Relaxed structures: Ta9Nb2

Films of Ta9Nb2 were cut with (001), (100) or (110) faces. Each has the bulk's composition, and bare surfaces. Indices refer to the conventional cell of the ordered crystal (C2/m). On the cubic axes of the simpler crystal in which Nb and Ta aren't told apart, (001) is of the type {311}, (100) is of the type {332} and (110) is of the type {741}. The in-plane lattice was held at the bulk's, and all atoms relaxed.

Ta9Nb2 (C2/m), relaxed in r2SCAN+SOC:
{"group": "C2/m", "cell": {"a": 15.512, "b": 4.669, "c": 5.484, "beta": 90.14}, "sites": [["Nb", "4i", 0.1364, 0.5, 0.1811], ["Ta", "2a", 0, 0, 0], ["Ta", "4i", 0.0444, 0.5, 0.7307], ["Ta", "4i", 0.0915, 0, 0.4559], ["Ta", "4i", 0.1825, 0, 0.911], ["Ta", "4i", 0.2254, 0.5, 0.6312]]}

The (001) surface of Ta9Nb2 (C2/m), 10.9 Å film, relaxed in r2SCAN:
22
Lattice="4.6657 0 0 -2.3328 7.7635 0 0 0 23.3958" pbc="T T F"
Ta 2.333 6.532 6.778
Ta 2.333 3.753 7.046
Ta 2.333 0.835 7.607
Nb 0 5.684 7.952
Ta 0 2.892 8.435
Ta 0 0.049 9.002
Ta 2.333 4.999 9.427
Nb 2.333 2.208 9.908
Ta 0 7.125 10.453
Ta 0 4.31 10.987
Ta 0 1.439 11.45
Ta 2.333 6.315 11.946
Ta 2.333 3.444 12.409
Ta 2.333 0.628 12.943
Nb 0 5.545 13.488
Ta 0 2.755 13.969
Ta 2.333 7.704 14.394
Ta 2.333 4.862 14.96
Nb 2.333 2.07 15.444
Ta 0 6.918 15.788
Ta 0 4.001 16.35
Ta 0 1.222 16.617

The (001) surface of Ta9Nb2 (C2/m), 10.9 Å film, relaxed in PBEsol:
22
Lattice="4.6284 0 0 -2.3142 7.7097 0 0 0 23.3958" pbc="T T F"
Ta 2.314 6.476 6.802
Ta 2.314 3.714 7.089
Ta 2.314 0.826 7.621
Nb 0 5.643 7.978
Ta 0 2.868 8.463
Ta 0 0.048 9.018
Ta 2.314 4.96 9.452
Nb 2.314 2.189 9.924
Ta 0 7.071 10.461
Ta 0 4.272 10.991
Ta 0 1.427 11.448
Ta 2.314 6.272 11.948
Ta 2.314 3.427 12.405
Ta 2.314 0.629 12.935
Nb 0 5.511 13.472
Ta 0 2.74 13.944
Ta 2.314 7.652 14.377
Ta 2.314 4.831 14.933
Nb 2.314 2.057 15.418
Ta 0 6.874 15.775
Ta 0 3.985 16.307
Ta 0 1.224 16.594

The (001) surface of Ta9Nb2 (C2/m), 10.9 Å film, relaxed in r2SCAN+SOC:
22
Lattice="4.6698 0 0 -2.3349 7.7572 0 0 0 23.3958" pbc="T T F"
Ta 2.335 6.516 6.777
Ta 2.335 3.734 7.046
Ta 2.335 0.815 7.606
Nb 0 5.668 7.949
Ta 0 2.879 8.438
Ta 0 0.043 9.005
Ta 2.335 4.989 9.427
Nb 2.335 2.2 9.909
Ta 0 7.115 10.451
Ta 0 4.304 10.988
Ta 0 1.437 11.45
Ta 2.335 6.31 11.946
Ta 2.335 3.444 12.408
Ta 2.335 0.632 12.945
Nb 0 5.547 13.487
Ta 0 2.758 13.968
Ta 2.335 7.705 14.391
Ta 2.335 4.868 14.958
Nb 2.335 2.079 15.447
Ta 0 6.932 15.79
Ta 0 4.013 16.349
Ta 0 1.232 16.618

The (100) surface of Ta9Nb2 (C2/m), 7.7 Å film, relaxed in r2SCAN:
11
Lattice="4.6657 0 0 0 5.4824 0 0 0 19.96" pbc="T T F"
Ta 0 3.496 6.781
Ta 2.333 5.037 7.273
Nb 0 0.922 7.883
Ta 2.333 2.532 8.481
Ta 0 3.996 9.349
Ta 2.333 0.005 9.98
Ta 0 1.496 10.611
Ta 2.333 2.96 11.479
Nb 0 4.57 12.077
Ta 2.333 0.455 12.687
Ta 0 1.996 13.179

The (100) surface of Ta9Nb2 (C2/m), 7.7 Å film, relaxed in PBEsol:
11
Lattice="4.6284 0 0 0 5.4408 0 0 0 19.96" pbc="T T F"
Ta 0 3.479 6.795
Ta 2.314 4.995 7.286
Nb 0 0.924 7.89
Ta 2.314 2.514 8.497
Ta 0 3.964 9.355
Ta 2.314 0.005 9.98
Ta 0 1.486 10.605
Ta 2.314 2.936 11.463
Nb 0 4.526 12.07
Ta 2.314 0.455 12.674
Ta 0 1.971 13.165

The (100) surface of Ta9Nb2 (C2/m), 7.7 Å film, relaxed in r2SCAN+SOC:
11
Lattice="4.6698 0 0 0 5.4823 0 0 0 19.96" pbc="T T F"
Ta 0 3.49 6.78
Ta 2.335 5.037 7.276
Nb 0 0.916 7.882
Ta 2.335 2.527 8.48
Ta 0 3.996 9.348
Ta 2.335 0.005 9.98
Ta 0 1.495 10.612
Ta 2.335 2.965 11.48
Nb 0 4.576 12.078
Ta 2.335 0.455 12.684
Ta 0 2.001 13.18

The (110) surface of Ta9Nb2 (C2/m), 8.9 Å film, relaxed in r2SCAN:
22
Lattice="5.4824 -0.0082 0 -0.0168 8.1064 0 0 0 21.4687" pbc="T T F"
Ta 1.518 8.074 6.797
Nb 4.457 6.765 7.048
Ta 1.974 5.471 7.363
Ta 5.002 4.13 7.72
Ta 2.509 2.731 8.104
Ta 0.001 1.397 8.453
Ta 2.995 -0.003 8.978
Ta 0.478 6.76 9.328
Ta 3.472 5.349 9.689
Nb 0.988 4.026 10.086
Ta 4.009 2.662 10.511
Ta 1.468 1.349 10.958
Nb 4.472 8.09 11.383
Ta 1.988 6.767 11.78
Ta 4.982 5.357 12.141
Ta 2.481 4.013 12.491
Ta 5.476 2.614 13.016
Ta 2.967 1.279 13.365
Ta 0.457 7.987 13.748
Ta 3.486 6.646 14.105
Nb 1.002 5.351 14.42
Ta 3.942 4.043 14.672

The (110) surface of Ta9Nb2 (C2/m), 8.9 Å film, relaxed in PBEsol:
22
Lattice="5.4408 0.0008 0 -0.0035 8.0495 0 0 0 21.4687" pbc="T T F"
Ta 1.528 8.016 6.812
Nb 4.452 6.728 7.074
Ta 1.978 5.431 7.385
Ta 4.975 4.105 7.745
Ta 2.495 2.71 8.119
Ta 0.006 1.382 8.47
Ta 2.977 0.001 8.991
Ta 0.491 6.711 9.341
Ta 3.46 5.32 9.697
Nb 0.987 4 10.087
Ta 3.98 2.65 10.514
Ta 1.462 1.341 10.955
Nb 4.451 8.041 11.381
Ta 1.978 6.721 11.771
Ta 4.947 5.329 12.127
Ta 2.465 3.99 12.478
Ta 5.435 2.609 12.999
Ta 2.946 1.281 13.35
Ta 0.462 7.935 13.724
Ta 3.46 6.61 14.084
Nb 0.986 5.313 14.395
Ta 3.91 4.024 14.656

The (110) surface of Ta9Nb2 (C2/m), 8.9 Å film, relaxed in r2SCAN+SOC:
22
Lattice="5.4823 -0.0054 0 -0.0126 8.101 0 0 0 21.4687" pbc="T T F"
Ta 1.527 8.072 6.795
Nb 4.462 6.768 7.047
Ta 1.982 5.468 7.357
Ta 5.007 4.13 7.719
Ta 2.512 2.728 8.104
Ta 5.479 1.388 8.449
Ta 2.984 8.097 8.983
Ta 0.482 6.754 9.328
Ta 3.473 5.347 9.69
Nb 0.991 4.025 10.083
Ta 4.014 2.66 10.511
Ta 1.465 1.35 10.957
Nb 4.475 8.086 11.385
Ta 1.993 6.765 11.779
Ta 4.984 5.357 12.141
Ta 2.482 4.014 12.485
Ta 0 2.622 13.019
Ta 2.967 1.283 13.365
Ta 0.458 7.981 13.749
Ta 3.484 6.644 14.112
Nb 1.003 5.343 14.422
Ta 3.938 4.039 14.673
